Relaxed structures from a DFT study of interstitial H in amorphous In-Zn oxide (In:Zn = 2:1)

They can include metastable forms and reference structures, such as a clean host or a free molecule. Learned potentials proposed many of the starting structures, and made any amorphous part.

A periodic cell (HIn48O96Zn24, charge -1), relaxed in r2SCAN:
169
Lattice="13.0532 0 0 0 13.0532 0 0 0 13.0532" pbc="T T T"
O 9.834 8.856 0.135
Zn 4.515 4.583 0.311
O 0.161 7.825 0.305
O 6.657 3.712 0.396
Zn 10.155 10.781 0.438
In 0.869 12.129 0.352
O 5.202 6.363 0.543
O 4.716 11.476 0.57
O 5.231 1.019 0.693
Zn 6.532 10.597 0.73
O 11.92 11.741 0.818
O 9.158 12.68 0.83
In 11.004 0.671 0.882
Zn 3.413 7.227 0.925
O 2.43 0.478 0.973
O 12.562 4.935 1.032
O 2.624 5.484 1.049
In 7.4 5.535 0.977
O 12.894 1.517 1.188
O 9.425 4.656 1.222
O 3.296 9.022 1.492
O 7.883 7.495 1.58
O 4.007 3.217 1.7
Zn 5.886 2.554 1.789
In 0.02 6.917 2.132
In 4.153 12.948 2.113
Zn 7.883 0.027 2.205
Zn 9.621 8.349 2.225
In 12.392 3.246 2.307
O 10.552 2.034 2.44
Zn 8.872 3.042 2.356
O 7.046 11.226 2.411
O 10.148 10.26 2.451
O 1.096 11.592 2.451
In 1.144 0.81 2.696
O 7.393 1.849 2.745
O 11.047 7.121 2.656
In 12.163 10.695 2.802
Zn 10.21 5.464 2.914
In 2.762 4.438 2.972
O 6.497 5.432 2.993
O 0.388 8.912 2.999
In 2.431 9.974 3.071
O 1.213 3.031 3.322
In 6.668 7.522 3.31
O 1.287 5.961 3.49
O 3.97 11.451 3.533
H 11.403 12.408 3.459
O 2.84 0.899 3.844
O 11.643 4.399 3.829
O 9.005 4.272 3.914
O 8.377 8.729 3.886
Zn 5.657 10.576 3.897
In 8.717 10.848 3.928
O 8.944 12.956 3.939
Zn 10.728 0.862 4.126
O 5.261 8.697 4.278
O 12.904 0.908 4.354
O 5.392 0.919 4.574
O 3.778 4.252 4.876
In 7.259 4.802 4.868
In 7.397 0.829 5.038
In 0.059 5.243 5.048
O 2.304 9.44 5.047
O 12.166 10.386 4.959
O 6.911 11.443 5.036
In 0.385 8.682 5.132
Zn 4.74 2.614 5.256
Zn 10.265 3.675 5.315
Zn 12.769 12.272 5.308
In 1.455 2.07 5.364
O 7.01 6.814 5.394
In 3.728 12.817 5.357
O 10.029 1.792 5.74
O 6.698 3.029 5.929
In 8.638 8.154 5.857
O 0.437 6.943 6.123
O 9.255 10.338 6.056
O 1.51 12.211 6.197
O 1.25 4.004 6.279
In 5.32 7.971 6.291
O 11.61 4.605 6.436
O 3.304 1.655 6.461
O 8.815 4.887 6.6
O 10.477 7.786 6.589
O 4.41 11.362 6.609
In 3.025 4.993 6.799
In 11.202 10.053 6.84
O 0.09 1.642 6.926
In 2.402 10.337 6.94
In 7.427 10.983 6.939
O 7.963 0.077 6.982
O 11.587 12.265 7.023
O 7.107 8.831 7.233
O 4.773 6.154 7.277
O 0.331 9.46 7.34
In 10.075 0.61 7.503
O 3.91 8.92 7.546
In 10.436 5.908 7.605
In 7.81 3.531 7.717
In 12.597 3.369 7.802
Zn 0.637 7.395 8.038
In 0.495 12.959 7.955
O 2.159 6.146 8.383
In 3.501 1.721 8.575
O 3.605 3.777 8.573
O 5.216 0.601 8.713
O 8.851 2.045 8.682
O 2.567 11.566 8.73
In 4.629 11.596 8.675
Zn 5.193 5.046 8.848
O 11.994 6.789 8.885
O 10.883 9.815 8.858
O 6.75 11.317 8.903
In 7.311 0.471 9.001
O 10.918 4.218 8.99
Zn 7.53 7.925 8.957
O 9.031 6.686 9.143
In 3.547 7.662 9.119
O 6.628 3.965 9.332
O 1.668 1.117 9.363
O 11.741 1.411 9.428
Zn 13.027 9.787 9.368
O 9.299 12.635 9.433
O 0.64 3.857 9.494
O 1.66 8.578 9.6
O 0.019 11.713 9.595
O 5.766 8.178 9.836
Zn 9.495 10.755 9.831
In 10.558 8.037 9.933
In 2.493 4.717 10.192
In 10.213 2.699 10.343
O 4.224 5.991 10.304
O 8.497 9.145 10.288
In 12.27 5.3 10.373
In 1.999 12.331 10.581
In 6.561 10.027 10.681
In 11.569 12.702 10.68
Zn 8.844 5.645 10.828
O 4.644 10.991 10.785
In 0.355 2.234 10.877
O 12.262 8.79 10.985
O 7.004 1.074 11.08
O 3.563 0.575 11.284
O 8.72 3.793 11.269
O 1.067 5.92 11.308
In 6.676 3.212 11.381
O 11.799 3.591 11.625
O 10.714 6.324 11.583
In 1.193 8.053 11.562
O 10.217 11.381 11.578
O 0.328 0.285 11.723
O 4.571 3.473 11.704
In 5.436 7.141 11.682
In 8.688 12.934 11.83
O 10.392 1.132 11.893
O 1.843 3.288 11.969
O 7.493 6.46 11.961
O 3.348 8.053 11.972
In 5.346 12.805 11.969
O 1.826 10.825 12.101
O 7.124 11.582 12.07
O 6.264 9.051 12.588
In 3.69 9.993 12.64
Zn 11.445 8.015 12.663
Zn 8.106 8.196 12.726
In 3.368 2.051 12.825
Zn 10.838 4.729 12.964
Zn 1.128 4.857 13

A periodic cell (HIn48O96Zn24, charge -1), relaxed in HSE06:
169
Lattice="13.0532 0 0 0 13.0532 0 0 0 13.0532" pbc="T T T"
O 9.849 8.868 0.153
Zn 4.517 4.586 0.305
O 0.171 7.785 0.294
O 6.713 3.702 0.388
In 0.856 12.171 0.37
O 5.209 6.362 0.513
Zn 10.138 10.799 0.466
O 4.712 11.452 0.542
O 5.242 0.989 0.686
Zn 6.528 10.59 0.696
O 11.914 11.752 0.835
O 9.143 12.7 0.834
O 2.424 0.488 0.949
In 10.995 0.669 0.898
Zn 3.435 7.239 0.923
In 7.41 5.532 0.965
O 12.595 4.875 1.052
O 2.636 5.488 1.064
O 9.443 4.654 1.207
O 12.901 1.458 1.261
O 3.254 9.038 1.485
O 7.907 7.47 1.583
O 4.019 3.219 1.679
Zn 5.904 2.54 1.751
In 4.132 12.893 2.047
In 0.046 6.926 2.133
Zn 7.853 -0.001 2.232
Zn 9.656 8.345 2.234
Zn 8.881 3.062 2.332
In 12.44 3.202 2.336
O 10.556 2.029 2.444
O 7.043 11.185 2.389
O 10.152 10.274 2.488
O 1.088 11.601 2.455
O 11.081 7.097 2.633
In 1.227 0.801 2.734
O 7.413 1.863 2.757
In 12.159 10.709 2.816
Zn 10.26 5.432 2.89
In 2.774 4.419 2.964
O 6.544 5.417 2.994
O 0.373 8.922 3.012
In 2.414 9.988 3.064
In 6.711 7.488 3.312
O 1.265 2.989 3.357
O 1.284 5.93 3.47
O 4 11.411 3.495
H 11.42 12.444 3.492
O 3.028 0.839 3.72
O 11.678 4.353 3.838
Zn 5.63 10.453 3.81
O 9.033 4.28 3.913
O 8.42 8.678 3.889
In 8.665 10.808 3.944
O 8.867 12.904 3.965
Zn 10.636 0.821 4.077
O 5.222 8.574 4.225
O 13.005 0.88 4.384
O 5.544 0.97 4.729
O 3.785 4.27 4.865
In 7.313 4.836 4.873
In 0.061 5.265 5.035
O 12.14 10.404 4.973
O 6.859 11.162 5.037
In 7.568 1.102 5.065
In 0.38 8.73 5.147
O 2.248 9.562 5.051
Zn 4.76 2.647 5.242
Zn 10.273 3.68 5.317
In 3.899 12.845 5.287
In 1.399 2.065 5.43
O 7.034 6.818 5.402
Zn 12.767 12.266 5.351
O 9.816 1.784 5.661
In 8.625 8.182 5.876
O 6.755 3.107 5.953
O 0.411 6.972 6.083
O 9.244 10.342 6.089
O 1.244 4.029 6.274
In 5.32 7.957 6.266
O 3.263 1.657 6.394
O 11.598 4.651 6.418
O 1.394 12.261 6.372
O 8.838 4.905 6.625
O 10.45 7.811 6.624
O 4.325 11.433 6.647
In 3.039 4.998 6.775
O 12.996 1.721 6.931
In 11.181 10.054 6.855
In 7.394 10.973 6.938
O 7.897 0.065 6.967
In 2.374 10.417 6.961
O 11.486 12.304 7.035
O 7.091 8.807 7.24
O 4.775 6.145 7.259
O 0.301 9.457 7.347
In 9.953 0.574 7.462
O 3.871 8.893 7.467
In 10.433 5.934 7.608
In 12.613 3.479 7.792
In 7.837 3.584 7.761
In 0.312 0.011 8.015
Zn 0.629 7.402 8.012
O 2.16 6.145 8.34
In 3.475 1.719 8.5
O 3.582 3.767 8.546
O 8.861 2.04 8.645
O 5.182 0.617 8.719
In 4.614 11.615 8.708
Zn 5.168 5.041 8.849
O 11.997 6.771 8.884
O 10.889 9.831 8.87
O 6.71 11.315 8.884
O 2.601 11.405 8.85
In 7.274 0.467 8.996
O 10.928 4.213 8.984
Zn 7.535 7.935 8.964
In 3.544 7.672 9.064
O 9.054 6.7 9.162
O 1.677 1.105 9.325
O 6.61 3.964 9.328
Zn 0.001 9.804 9.374
O 11.793 1.378 9.513
O 0.641 3.868 9.492
O 9.224 12.647 9.452
O 1.656 8.532 9.602
O 0.003 11.733 9.617
O 5.755 8.18 9.835
Zn 9.505 10.775 9.842
In 10.576 8.048 9.908
In 2.471 4.749 10.144
In 10.239 2.68 10.332
O 4.194 6.011 10.284
O 8.495 9.165 10.274
In 12.255 5.299 10.382
In 1.987 12.345 10.575
In 6.565 10.026 10.679
O 4.674 10.984 10.815
In 11.596 12.705 10.763
In 0.371 2.245 10.868
Zn 8.868 5.647 10.85
O 12.269 8.767 10.975
O 6.999 1.074 11.066
O 8.723 3.772 11.197
O 3.561 0.553 11.297
O 1.057 5.899 11.3
In 6.692 3.204 11.377
O 11.808 3.584 11.61
O 10.729 6.315 11.593
In 1.194 8.011 11.551
O 10.219 11.404 11.589
O 0.347 0.314 11.738
O 4.611 3.458 11.723
In 5.435 7.154 11.668
In 8.684 12.947 11.828
O 10.383 1.141 11.92
O 1.868 3.282 11.942
O 7.493 6.45 11.959
O 3.337 8.063 11.987
In 5.347 12.793 11.959
O 1.807 10.875 12.12
O 7.131 11.593 12.054
O 6.304 9.034 12.569
In 3.64 10.007 12.626
Zn 11.451 8.016 12.656
Zn 8.123 8.18 12.737
In 3.388 2.045 12.802
Zn 10.888 4.721 12.98
Zn 1.157 4.843 12.999

A periodic cell (HIn48O96Zn24, charge -1), relaxed in r2SCAN:
169
Lattice="13.0532 0 0 0 13.0532 0 0 0 13.0532" pbc="T T T"
Zn 0.975 4.945 0.008
Zn 11.229 7.426 0.007
O 9.827 8.83 0.008
Zn 4.343 4.636 0.301
O 0.158 7.139 0.294
Zn 10.357 10.678 0.316
In 0.883 12.349 0.387
O 5.175 6.341 0.548
O 4.7 11.475 0.53
O 7.07 3.579 0.57
In 11.027 0.742 0.695
O 5.264 1.023 0.685
Zn 6.522 10.569 0.672
O 11.952 11.771 0.812
O 9.2 12.798 0.772
O 2.609 5.451 1.015
In 7.288 5.659 0.951
Zn 3.344 7.231 0.959
O 2.457 0.626 1.138
O 9.342 5.096 1.05
O 12.925 1.333 1.318
O 10.489 2.685 1.26
O 7.718 7.686 1.515
O 3.331 9.027 1.53
Zn 5.948 2.537 1.818
O 4.096 3.255 1.765
In 12.523 3.407 1.963
In 4.185 12.884 2.04
Zn 8.766 3.223 2.073
O 11.032 7.32 2.058
Zn 9.496 8.489 2.117
Zn 7.933 0.034 2.159
In 0.116 6.946 2.338
O 7.105 11.234 2.312
O 10.234 10.349 2.417
O 1.226 11.547 2.393
Zn 10.28 5.631 2.666
O 7.5 1.856 2.815
In 12.246 10.786 2.793
In 1.034 0.72 2.941
In 2.77 4.378 2.98
O 6.528 5.497 3.006
O 0.456 8.922 3.016
In 2.507 9.978 3.131
O 12.137 5.201 3.178
In 6.651 7.597 3.316
O 1.166 2.994 3.491
O 1.643 6.049 3.623
O 4.043 11.506 3.564
O 9.184 4.36 3.741
Zn 5.773 10.627 3.774
O 12.314 12.832 3.801
O 9.121 12.932 3.813
O 11.559 2.556 3.876
O 8.424 8.743 3.867
In 8.816 10.85 3.93
O 2.654 0.799 4.171
Zn 10.719 0.809 4.278
O 5.269 8.795 4.298
H 12.329 2.482 4.458
O 5.489 0.96 4.583
In 7.44 4.877 4.804
O 12.034 10.238 4.937
O 7.021 11.557 4.873
In 7.566 0.886 4.983
O 3.617 3.971 5.011
In 0.188 5.217 4.979
O 2.251 9.542 5.122
Zn 10.207 3.565 5.211
In 0.365 8.669 5.162
Zn 4.949 2.611 5.434
O 6.998 6.859 5.391
Zn 12.857 11.992 5.433
In 3.95 12.786 5.432
In 1.942 2.313 5.487
O 9.67 1.732 5.771
O 6.761 3.184 5.937
In 8.58 8.221 5.882
O 0.337 6.919 6.126
O 9.154 10.363 6.103
O 11.61 4.534 6.179
In 5.289 8.013 6.303
O 1.278 4.108 6.43
O 1.475 12.15 6.353
O 0.135 1.675 6.488
O 8.878 4.893 6.522
O 10.461 7.808 6.494
O 3.57 1.562 6.668
O 4.858 11.414 6.668
In 7.166 11.041 6.844
In 3.098 5.04 6.875
In 11.101 9.986 6.867
O 7.835 0.06 6.991
O 11.516 12.223 6.969
In 2.24 10.288 7.094
O 7.032 8.87 7.243
O 4.808 6.187 7.343
O 0.25 9.414 7.374
In 9.965 0.521 7.501
In 10.501 5.939 7.485
O 3.851 8.963 7.539
In 12.596 3.321 7.64
In 7.83 3.638 7.737
In 0.324 0.083 7.887
Zn 0.605 7.384 8.051
O 2.163 6.185 8.394
O 3.652 3.776 8.647
O 8.749 2.048 8.673
In 4.658 11.545 8.733
In 3.552 1.704 8.785
O 10.911 4.177 8.805
O 2.636 11.533 8.757
O 11.964 6.772 8.864
Zn 7.512 7.915 8.944
O 10.841 9.762 8.904
O 6.786 11.287 8.948
In 7.295 0.443 9.029
O 5.213 0.542 8.987
O 11.653 1.295 9
Zn 5.225 5.064 8.981
O 9.023 6.686 9.052
In 3.537 7.701 9.146
O 1.601 1.137 9.298
O 0.572 3.8 9.404
Zn 12.972 9.773 9.44
O 9.294 12.59 9.39
O 6.769 4.117 9.451
O 0.025 11.729 9.506
O 1.646 8.576 9.623
O 5.7 8.17 9.809
Zn 9.402 10.695 9.812
In 10.239 2.624 10.116
In 2.404 4.751 10.13
In 10.579 8.02 10.08
In 12.165 5.242 10.328
O 8.438 9.082 10.346
O 4.16 5.992 10.356
In 1.93 12.34 10.532
In 11.525 12.664 10.526
Zn 8.776 5.666 10.736
In 6.513 10.011 10.671
O 4.601 10.982 10.827
In 0.433 2.286 10.894
O 7.051 1.096 11.119
O 12.303 8.818 11.068
O 0.968 5.83 11.234
O 3.494 0.637 11.28
O 8.894 3.783 11.292
In 6.821 3.208 11.516
O 11.76 3.495 11.511
O 10.638 6.334 11.455
O 10.214 11.361 11.524
O 10.408 1.089 11.648
In 1.079 7.936 11.574
O 0.238 0.353 11.656
In 5.37 7.158 11.689
In 8.687 12.893 11.812
O 1.939 3.337 11.918
O 4.76 3.452 11.866
O 7.416 6.443 11.895
In 5.324 12.831 11.91
O 3.231 8.043 12.033
O 7.092 11.582 12.037
O 1.813 10.993 12.155
O 6.184 9.038 12.544
Zn 8.086 8.222 12.595
In 3.602 10.006 12.641
Zn 10.245 3.996 12.794
In 3.403 2.079 12.878

A periodic cell (HIn48O96Zn24, charge -1), relaxed in HSE06:
169
Lattice="13.0532 0 0 0 13.0532 0 0 0 13.0532" pbc="T T T"
Zn 1.006 4.826 0.033
O 9.818 8.877 0.033
Zn 4.355 4.636 0.295
O 0.168 7.312 0.312
Zn 10.329 10.72 0.349
In 0.853 12.374 0.397
O 7.038 3.601 0.524
O 5.188 6.346 0.525
O 4.705 11.451 0.502
In 11.008 0.746 0.705
O 5.263 0.997 0.692
Zn 6.526 10.581 0.684
O 11.933 11.787 0.833
O 9.174 12.821 0.777
In 7.289 5.661 0.939
Zn 3.356 7.241 0.937
O 2.626 5.455 1.004
O 2.449 0.63 1.129
O 9.319 5.052 1.057
O 12.907 1.304 1.332
O 10.491 2.677 1.258
O 7.729 7.67 1.522
O 3.3 9.048 1.504
O 4.077 3.246 1.747
Zn 5.95 2.545 1.78
In 12.544 3.43 1.919
O 11.027 7.315 2.033
In 4.155 12.837 1.973
Zn 8.779 3.236 2.095
Zn 9.512 8.505 2.119
Zn 7.92 0.047 2.191
In 0.1 6.954 2.32
O 7.068 11.241 2.358
O 1.188 11.565 2.39
O 10.208 10.384 2.466
Zn 10.29 5.624 2.641
O 7.495 1.887 2.818
In 12.221 10.793 2.821
In 1.006 0.721 2.949
In 2.744 4.366 2.956
O 6.567 5.479 3.009
O 0.422 8.927 3.028
In 2.457 9.994 3.079
O 12.133 5.215 3.187
In 6.684 7.566 3.319
O 1.145 2.987 3.5
O 4.021 11.526 3.524
O 1.63 6.042 3.579
O 9.204 4.366 3.764
Zn 5.689 10.562 3.824
O 12.294 12.827 3.825
O 11.537 2.538 3.855
O 8.435 8.728 3.871
In 8.729 10.842 3.936
O 9.04 12.925 3.89
O 2.598 0.807 4.193
Zn 10.693 0.787 4.309
O 5.268 8.697 4.293
H 12.336 2.484 4.388
O 5.532 0.962 4.658
In 7.473 4.868 4.808
In 7.59 0.994 5.042
O 3.607 3.981 4.979
In 0.191 5.253 4.959
O 12.052 10.236 4.96
O 6.933 11.377 4.99
O 2.244 9.61 5.061
Zn 10.253 3.559 5.202
In 0.408 8.703 5.176
Zn 4.944 2.642 5.431
O 7.057 6.837 5.383
In 3.941 12.842 5.389
In 1.911 2.331 5.487
Zn 12.846 11.993 5.46
O 9.666 1.74 5.8
O 6.799 3.165 5.923
In 8.62 8.198 5.867
O 0.375 6.942 6.094
O 9.212 10.333 6.098
O 11.625 4.563 6.175
In 5.332 7.935 6.298
O 1.285 4.144 6.402
O 1.417 12.18 6.421
O 0.137 1.715 6.549
O 10.473 7.788 6.519
O 3.551 1.619 6.645
O 8.879 4.885 6.556
O 4.416 11.365 6.671
In 3.11 5.038 6.862
In 11.15 9.971 6.878
In 7.346 10.981 6.915
O 7.853 0.041 6.992
In 2.389 10.363 7.01
O 11.484 12.233 6.987
O 7.077 8.823 7.238
O 4.883 6.066 7.259
O 3.817 8.799 7.447
O 0.309 9.422 7.374
In 9.958 0.518 7.539
In 10.505 5.923 7.494
In 12.632 3.388 7.627
In 7.834 3.632 7.744
In 0.279 0.093 7.915
Zn 0.643 7.392 8.022
O 2.201 6.179 8.386
In 3.53 1.733 8.744
O 8.743 2.041 8.674
O 3.624 3.782 8.657
In 4.619 11.615 8.73
O 10.938 4.158 8.799
O 12.008 6.724 8.845
O 5.201 0.584 8.903
O 10.835 9.754 8.889
O 6.703 11.284 8.89
O 2.622 11.379 8.867
In 7.275 0.444 9.02
O 11.61 1.241 9.038
Zn 5.209 5.054 8.971
Zn 7.54 7.928 8.967
O 9.066 6.702 9.075
In 3.538 7.721 9.162
O 1.617 1.122 9.3
O 0.587 3.802 9.405
O 6.741 4.07 9.426
Zn 0.016 9.792 9.42
O 9.205 12.569 9.415
O 0.016 11.748 9.536
O 1.661 8.522 9.658
O 5.694 8.182 9.81
Zn 9.451 10.684 9.863
In 10.659 7.997 10.014
In 10.244 2.62 10.107
In 2.403 4.782 10.127
In 12.176 5.229 10.341
O 4.168 6.005 10.35
O 8.406 9.119 10.349
In 1.933 12.354 10.541
In 11.549 12.683 10.576
In 6.502 10.028 10.667
Zn 8.827 5.697 10.779
O 4.63 11.008 10.826
In 0.45 2.296 10.888
O 12.329 8.816 11.019
O 7.032 1.094 11.102
O 3.519 0.621 11.287
O 8.895 3.785 11.266
O 0.96 5.797 11.284
O 10.678 6.366 11.446
In 6.814 3.207 11.488
O 11.759 3.477 11.481
O 10.233 11.399 11.542
In 1.08 7.906 11.579
O 0.246 0.383 11.663
O 10.391 1.1 11.662
In 5.386 7.177 11.684
In 8.683 12.907 11.802
O 1.971 3.313 11.886
O 4.766 3.437 11.866
O 7.427 6.457 11.893
In 5.335 12.823 11.918
O 3.251 8.061 12.02
O 7.103 11.593 12.036
O 1.819 11.046 12.18
O 6.208 9.048 12.539
Zn 8.093 8.237 12.595
In 3.579 10.017 12.616
Zn 10.227 3.951 12.791
In 3.42 2.069 12.864
Zn 11.261 7.518 13.036

A periodic cell (In48O96Zn24), relaxed in r2SCAN:
168
Lattice="13.0532 0 0 0 13.0532 0 0 0 13.0532" pbc="T T T"
O 9.868 8.856 0.035
Zn 4.576 4.554 0.304
O 0.235 6.95 0.255
O 6.696 3.774 0.402
Zn 10.356 10.727 0.367
In 0.96 12.269 0.393
O 5.185 6.363 0.52
O 4.732 11.475 0.556
In 11.104 0.731 0.682
O 5.287 1.035 0.698
Zn 6.563 10.601 0.688
O 12.017 11.786 0.838
O 9.265 12.794 0.797
In 7.307 5.7 0.955
Zn 3.445 7.231 0.997
O 9.28 4.961 1.123
O 2.665 5.466 1.093
O 2.463 0.587 1.183
O 10.536 2.667 1.313
O 12.951 1.408 1.394
O 7.771 7.707 1.522
O 3.36 9.024 1.556
Zn 6.002 2.54 1.786
O 4.099 3.229 1.756
O 11.098 7.324 2.031
In 4.238 12.894 2.049
Zn 9.55 8.511 2.121
Zn 8.009 0.069 2.19
Zn 8.91 3.241 2.284
In 0.191 6.95 2.316
O 7.156 11.277 2.324
O 10.266 10.372 2.435
O 1.269 11.51 2.413
In 12.321 3.107 2.473
Zn 10.306 5.675 2.638
O 7.569 1.925 2.753
In 12.277 10.793 2.823
In 1.078 0.639 2.956
In 2.805 4.382 2.984
O 12.206 5.12 2.983
O 6.569 5.531 3.02
O 0.478 8.919 3.006
In 2.568 9.97 3.172
In 6.7 7.633 3.327
O 1.22 3.006 3.474
O 1.628 6.045 3.648
O 4.078 11.527 3.583
O 9.268 4.48 3.829
Zn 5.826 10.671 3.773
O 12.332 12.81 3.798
O 8.477 8.769 3.876
O 9.157 12.971 3.872
In 8.862 10.879 3.963
O 2.66 0.8 4.21
O 11.522 2.532 4.228
O 5.3 8.84 4.286
Zn 10.747 0.848 4.364
O 5.538 0.993 4.539
In 7.47 4.931 4.838
In 0.143 5.183 4.939
O 7.063 11.587 4.893
O 3.648 4.017 4.972
O 12.032 10.242 4.959
In 7.59 0.893 5.054
O 2.268 9.513 5.149
In 0.363 8.676 5.151
Zn 10.239 3.549 5.301
Zn 4.953 2.642 5.382
O 7.014 6.91 5.399
In 4.011 12.819 5.428
In 1.882 2.294 5.49
Zn 12.811 12.024 5.473
O 9.511 1.778 5.912
O 6.752 3.221 5.916
In 8.598 8.256 5.899
O 0.275 6.909 6.069
O 9.174 10.392 6.135
O 11.615 4.618 6.238
In 5.305 8.086 6.296
O 1.281 4.121 6.389
O 1.433 12.14 6.376
O 3.594 1.59 6.628
O 0.207 1.672 6.648
O 8.863 4.921 6.58
O 10.458 7.843 6.557
O 4.915 11.473 6.675
In 3.099 5.091 6.777
In 11.112 9.991 6.907
In 7.175 11.056 6.871
O 11.504 12.24 7.027
O 7.793 0.059 7.065
In 2.206 10.299 7.114
O 4.787 6.264 7.299
O 7.051 8.896 7.264
O 0.24 9.39 7.383
In 10.487 5.963 7.526
In 9.938 0.514 7.576
In 12.62 3.364 7.647
O 3.904 9.077 7.571
In 7.863 3.556 7.705
In 0.355 0.066 7.963
Zn 0.572 7.379 7.996
O 2.166 6.238 8.3
O 3.665 3.806 8.542
In 3.55 1.727 8.723
In 4.644 11.507 8.736
O 2.624 11.589 8.744
O 8.737 2.03 8.76
O 10.942 4.174 8.843
Zn 5.25 5.108 8.878
O 11.974 6.787 8.891
Zn 7.532 7.939 8.967
O 10.89 9.776 8.965
O 6.765 11.287 8.977
In 7.255 0.425 9.087
O 5.158 0.529 9.091
O 11.663 1.284 9.102
O 9.037 6.706 9.096
In 3.548 7.733 9.099
O 1.644 1.152 9.379
O 0.601 3.799 9.436
O 6.746 4.106 9.385
Zn 12.976 9.77 9.474
O 9.264 12.586 9.457
O 1.677 8.645 9.607
O 0.051 11.722 9.573
O 5.72 8.198 9.812
Zn 9.436 10.704 9.873
In 2.443 4.782 9.996
In 10.585 8.021 10.104
In 10.247 2.643 10.155
O 4.183 6.021 10.281
In 12.187 5.257 10.353
O 8.459 9.099 10.388
In 1.969 12.323 10.57
In 11.552 12.681 10.581
In 6.523 10.033 10.696
Zn 8.795 5.665 10.771
O 4.593 10.984 10.845
In 0.437 2.29 10.939
O 1.057 5.932 11.065
O 7.036 1.113 11.155
O 12.316 8.791 11.16
O 8.86 3.779 11.318
O 3.435 0.58 11.435
In 6.718 3.23 11.403
O 10.656 6.337 11.482
O 11.78 3.544 11.581
In 1.146 8.014 11.558
O 10.245 11.388 11.573
O 0.247 0.356 11.733
O 10.418 1.126 11.697
O 4.601 3.424 11.722
In 5.389 7.165 11.661
In 8.699 12.924 11.841
O 7.446 6.492 11.901
In 5.318 12.85 11.924
O 1.815 3.378 12.088
O 3.249 8.032 12.059
O 7.106 11.609 12.052
O 1.825 10.897 12.151
Zn 8.118 8.263 12.595
O 6.184 9.059 12.566
In 3.666 9.992 12.663
Zn 10.211 3.938 12.822
Zn 1.312 5.175 12.847
In 3.353 2.1 12.927
Zn 11.307 7.488 13.016
